Relaxed structures from a DFT study of an adlayer of NH3 on Al/Co-terminated CoAl(110)

They can include metastable forms and reference structures, such as a clean host or a free molecule. Learned potentials proposed many of the starting structures, and made any amorphous part.

A slab (Al32Co32H21N7), relaxed in rev-vdW-DF2 with the first 32 atoms held:
92
Lattice="9.8332 0 0 -3.2777 9.2708 0 0 0 22.5" pbc="T T F"
Al 0 0 6
Co 2.458 0 6
Al 4.917 0 6
Co 7.375 0 6
Co -0.819 2.318 6
Al 1.639 2.318 6
Co 4.097 2.318 6
Al 6.555 2.318 6
Al -1.639 4.635 6
Co 0.819 4.635 6
Al 3.278 4.635 6
Co 5.736 4.635 6
Co -2.458 6.953 6
Al 0 6.953 6
Co 2.458 6.953 6
Al 4.917 6.953 6
Co 0.819 1.159 8.007
Al 3.278 1.159 8.007
Co 5.736 1.159 8.007
Al 8.194 1.159 8.007
Al 0 3.477 8.007
Co 2.458 3.477 8.007
Al 4.917 3.477 8.007
Co 7.375 3.477 8.007
Co -0.819 5.794 8.007
Al 1.639 5.794 8.007
Co 4.097 5.794 8.007
Al 6.555 5.794 8.007
Al -1.639 8.112 8.007
Co 0.819 8.112 8.007
Al 3.278 8.112 8.007
Co 5.736 8.112 8.007
Co -0.808 2.316 9.972
Co 4.084 2.319 9.969
Al 6.554 2.315 9.982
Al -1.631 4.646 10.027
Co 0.831 4.638 10.004
Co 5.731 4.646 9.972
Co 2.459 6.939 10
Co -2.459 6.965 10.004
Co -0.833 9.267 10
Al 1.632 9.261 10.025
Co 4.103 9.259 9.969
Al 9.828 0.004 10.065
Al 1.637 2.318 10.059
Al 3.283 4.632 10.065
Al -0.001 6.951 10.074
Al 4.918 6.951 10.059
Co 5.746 1.173 11.945
Al 8.146 1.185 11.945
Al 4.958 3.44 11.945
Co 7.359 3.454 11.931
Al 3.294 1.148 11.961
Al -0.023 3.492 11.974
Al 1.653 5.788 12.033
Al 6.578 5.778 11.974
Al -1.649 8.123 12.033
Al 3.262 8.124 11.961
Co 0.818 1.165 12.108
Co 2.452 3.474 12.105
Co -0.827 5.783 12.119
Co 4.103 5.795 12.108
Co 0.829 8.125 12.095
Co 5.736 8.105 12.105
N 0.375 1.482 14.185
N 2.85 3.107 14.162
N 4.549 5.483 14.186
N -0.869 5.721 14.191
N 0.96 8.311 14.178
N 5.257 8.358 14.162
H 9.188 1.476 14.324
H 4.882 4.519 14.324
H 1.55 9.146 14.314
H 2.463 2.192 14.413
H 3.857 2.987 14.358
H 4.523 7.689 14.413
H 4.81 9.268 14.358
H 0.643 2.417 14.516
H 5.34 6.047 14.517
H 7.041 3.004 14.624
H -1.423 4.934 14.582
H 0.079 5.631 14.581
H -1.272 6.583 14.582
H 1.425 7.524 14.655
H 0.063 8.487 14.654
H 0.786 0.785 14.826
H 2.471 3.806 14.82
H 3.754 5.639 14.826
H 6.043 8.234 14.819
N 7.344 3.429 15.52
H 6.491 3.647 16.048
H 7.822 2.692 16.051

A slab (Al32Co32H24N8), relaxed in rev-vdW-DF2 with the first 32 atoms held:
96
Lattice="9.8332 0 0 -3.2777 9.2708 0 0 0 22.5" pbc="T T F"
Al 0 0 6
Co 2.458 0 6
Al 4.917 0 6
Co 7.375 0 6
Co -0.819 2.318 6
Al 1.639 2.318 6
Co 4.097 2.318 6
Al 6.555 2.318 6
Al -1.639 4.635 6
Co 0.819 4.635 6
Al 3.278 4.635 6
Co 5.736 4.635 6
Co -2.458 6.953 6
Al 0 6.953 6
Co 2.458 6.953 6
Al 4.917 6.953 6
Co 0.819 1.159 8.007
Al 3.278 1.159 8.007
Co 5.736 1.159 8.007
Al 8.194 1.159 8.007
Al 0 3.477 8.007
Co 2.458 3.477 8.007
Al 4.917 3.477 8.007
Co 7.375 3.477 8.007
Co -0.819 5.794 8.007
Al 1.639 5.794 8.007
Co 4.097 5.794 8.007
Al 6.555 5.794 8.007
Al -1.639 8.112 8.007
Co 0.819 8.112 8.007
Al 3.278 8.112 8.007
Co 5.736 8.112 8.007
Al 0.001 0.001 10.046
Al 4.917 0.001 10.046
Co 7.37 0.005 9.984
Co -0.813 2.315 9.984
Al 1.64 2.319 10.046
Co 4.092 2.323 9.984
Al 6.556 2.319 10.046
Al -1.638 4.636 10.046
Co 0.815 4.64 9.984
Al 3.278 4.637 10.046
Co 5.742 4.633 9.984
Al 0.001 6.954 10.046
Co 2.464 6.95 9.984
Al 4.917 6.954 10.046
Co 7.37 6.958 9.984
Co -0.813 9.268 9.984
Al 3.279 1.161 11.947
Al 8.195 1.161 11.947
Al 0.002 3.478 11.946
Al 4.917 3.479 11.946
Al 1.64 5.797 11.947
Al 6.557 5.796 11.947
Al -1.638 8.114 11.946
Al 3.28 8.114 11.946
Co 5.763 1.143 12.093
Co 0.795 1.179 12.093
Co 2.485 3.461 12.093
Co 7.351 3.497 12.093
Co -0.793 5.778 12.093
Co 4.073 5.815 12.093
Co 0.795 8.132 12.093
Co 5.763 8.096 12.093
N 1.129 0.955 14.194
N 5.441 1.385 14.194
N 7.686 3.274 14.194
N 2.162 3.701 14.194
N 4.407 5.59 14.194
N -1.115 6.02 14.194
N 1.131 7.909 14.194
N 5.439 8.337 14.194
H 8.721 0.068 14.43
H 4.497 1.063 14.45
H 2.072 1.293 14.43
H 7.697 2.277 14.45
H 5.447 2.387 14.429
H 1.218 3.377 14.448
H -1.205 3.614 14.428
H 4.417 4.592 14.448
H 2.167 4.703 14.43
H 7.775 5.699 14.45
H 5.35 5.929 14.43
H 1.142 6.912 14.45
H -1.108 7.023 14.428
H 4.495 8.013 14.448
H 2.073 8.249 14.428
H -2.139 9.228 14.448
H 6.099 0.923 14.846
H 0.474 1.421 14.845
H 2.821 3.238 14.845
H 7.03 3.741 14.845
H -0.456 5.558 14.845
H 3.752 6.057 14.846
H 6.098 7.874 14.846
H 0.475 8.376 14.846

A slab (Al32Co32H24N8), relaxed in rev-vdW-DF2 with the first 32 atoms held:
96
Lattice="9.8332 0 0 -3.2777 9.2708 0 0 0 22.5" pbc="T T F"
Al 0 0 6
Co 2.458 0 6
Al 4.917 0 6
Co 7.375 0 6
Co -0.819 2.318 6
Al 1.639 2.318 6
Co 4.097 2.318 6
Al 6.555 2.318 6
Al -1.639 4.635 6
Co 0.819 4.635 6
Al 3.278 4.635 6
Co 5.736 4.635 6
Co -2.458 6.953 6
Al 0 6.953 6
Co 2.458 6.953 6
Al 4.917 6.953 6
Co 0.819 1.159 8.007
Al 3.278 1.159 8.007
Co 5.736 1.159 8.007
Al 8.194 1.159 8.007
Al 0 3.477 8.007
Co 2.458 3.477 8.007
Al 4.917 3.477 8.007
Co 7.375 3.477 8.007
Co -0.819 5.794 8.007
Al 1.639 5.794 8.007
Co 4.097 5.794 8.007
Al 6.555 5.794 8.007
Al -1.639 8.112 8.007
Co 0.819 8.112 8.007
Al 3.278 8.112 8.007
Co 5.736 8.112 8.007
Al 0 0 10.046
Co 2.458 0 9.98
Al 4.917 0 10.046
Co 7.375 0 9.98
Co -0.82 2.318 9.99
Al 1.639 2.317 10.046
Co 4.097 2.318 9.99
Al 6.555 2.318 10.046
Al -1.639 4.635 10.046
Co 0.819 4.635 9.98
Al 3.278 4.635 10.046
Co 5.736 4.635 9.98
Co -2.458 6.953 9.99
Al 0 6.953 10.046
Co 2.458 6.953 9.99
Al 4.917 6.953 10.046
Al 3.262 1.135 11.95
Al 8.178 1.136 11.951
Al 0.017 3.498 11.951
Al 4.932 3.499 11.951
Al 1.622 5.772 11.951
Al 6.54 5.771 11.951
Al -1.624 8.135 11.951
Al 3.294 8.134 11.951
Co 0.808 1.166 12.091
Co 5.725 1.167 12.091
Co 2.469 3.468 12.091
Co 7.386 3.469 12.091
Co -0.83 5.802 12.091
Co 4.086 5.801 12.091
Co 0.83 8.104 12.09
Co 5.746 8.104 12.091
N 0.544 1.333 14.195
N 5.477 1.357 14.195
N 2.715 3.274 14.194
N 7.649 3.298 14.195
N -1.079 5.992 14.194
N 3.821 5.969 14.195
N 1.093 7.934 14.194
N 5.993 7.91 14.195
H 4.559 1.017 14.511
H 9.456 0.975 14.48
H 0.556 2.311 14.514
H 2.685 2.287 14.479
H 5.505 2.344 14.483
H 7.635 2.319 14.51
H 3.633 3.612 14.513
H -1.263 3.653 14.482
H 2.9 5.611 14.48
H -1.997 5.652 14.51
H 3.833 6.947 14.514
H 5.963 6.922 14.479
H -1.051 6.979 14.483
H 1.078 6.954 14.509
H 6.911 8.247 14.514
H 2.014 8.289 14.482
H 1.246 0.829 14.768
H 6.186 0.863 14.769
H 2.006 3.768 14.769
H 6.947 3.801 14.769
H -0.37 5.498 14.769
H 4.523 5.465 14.769
H 0.39 8.437 14.768
H 5.284 8.403 14.77

A slab (Al32Co32H24N8), relaxed in rev-vdW-DF2 with the first 32 atoms held:
96
Lattice="9.8332 0 0 -3.2777 9.2708 0 0 0 22.5" pbc="T T F"
Al 0 0 6
Co 2.458 0 6
Al 4.917 0 6
Co 7.375 0 6
Co -0.819 2.318 6
Al 1.639 2.318 6
Co 4.097 2.318 6
Al 6.555 2.318 6
Al -1.639 4.635 6
Co 0.819 4.635 6
Al 3.278 4.635 6
Co 5.736 4.635 6
Co -2.458 6.953 6
Al 0 6.953 6
Co 2.458 6.953 6
Al 4.917 6.953 6
Co 0.819 1.159 8.007
Al 3.278 1.159 8.007
Co 5.736 1.159 8.007
Al 8.194 1.159 8.007
Al 0 3.477 8.007
Co 2.458 3.477 8.007
Al 4.917 3.477 8.007
Co 7.375 3.477 8.007
Co -0.819 5.794 8.007
Al 1.639 5.794 8.007
Co 4.097 5.794 8.007
Al 6.555 5.794 8.007
Al -1.639 8.112 8.007
Co 0.819 8.112 8.007
Al 3.278 8.112 8.007
Co 5.736 8.112 8.007
Al 0 0 10.046
Al 4.917 0 10.046
Co 7.369 0.004 9.984
Co -0.814 2.314 9.984
Al 1.639 2.318 10.046
Co 4.092 2.322 9.984
Al 6.556 2.318 10.046
Al -1.639 4.636 10.046
Co 0.814 4.639 9.984
Al 3.278 4.636 10.046
Co 5.742 4.631 9.984
Co 2.464 6.949 9.984
Al 0 6.953 10.046
Al 4.917 6.953 10.046
Co 7.369 6.957 9.984
Co -0.814 9.267 9.984
Al 3.278 1.159 11.947
Al 8.194 1.159 11.947
Al 0 3.477 11.947
Al 4.917 3.477 11.947
Al 1.639 5.794 11.947
Al 6.556 5.794 11.947
Al -1.639 8.112 11.947
Al 3.278 8.112 11.947
Co 5.762 1.141 12.093
Co 0.794 1.177 12.093
Co 2.484 3.458 12.094
Co 7.349 3.495 12.094
Co -0.794 5.776 12.093
Co 4.072 5.812 12.094
Co 0.794 8.13 12.093
Co 5.762 8.094 12.094
N 1.123 0.945 14.194
N 5.433 1.373 14.194
N 7.678 3.263 14.194
N 2.155 3.691 14.194
N 4.401 5.58 14.194
N -1.122 6.009 14.194
N 1.123 7.897 14.194
N 5.433 8.326 14.194
H 8.709 0.056 14.439
H 4.49 1.041 14.439
H 2.066 1.276 14.439
H 7.681 2.263 14.439
H 5.429 2.373 14.44
H 1.211 3.361 14.439
H -1.212 3.594 14.44
H 4.403 4.58 14.44
H 2.153 4.691 14.44
H 7.767 5.679 14.44
H 5.344 5.911 14.439
H 1.127 6.898 14.439
H -1.123 7.009 14.438
H 4.49 7.996 14.44
H 2.066 8.23 14.438
H -2.153 9.216 14.439
H 6.09 0.909 14.846
H 0.466 1.41 14.846
H 2.812 3.226 14.846
H 7.02 3.727 14.846
H -0.465 5.545 14.846
H 3.744 6.045 14.846
H 6.091 7.862 14.846
H 0.466 8.361 14.847
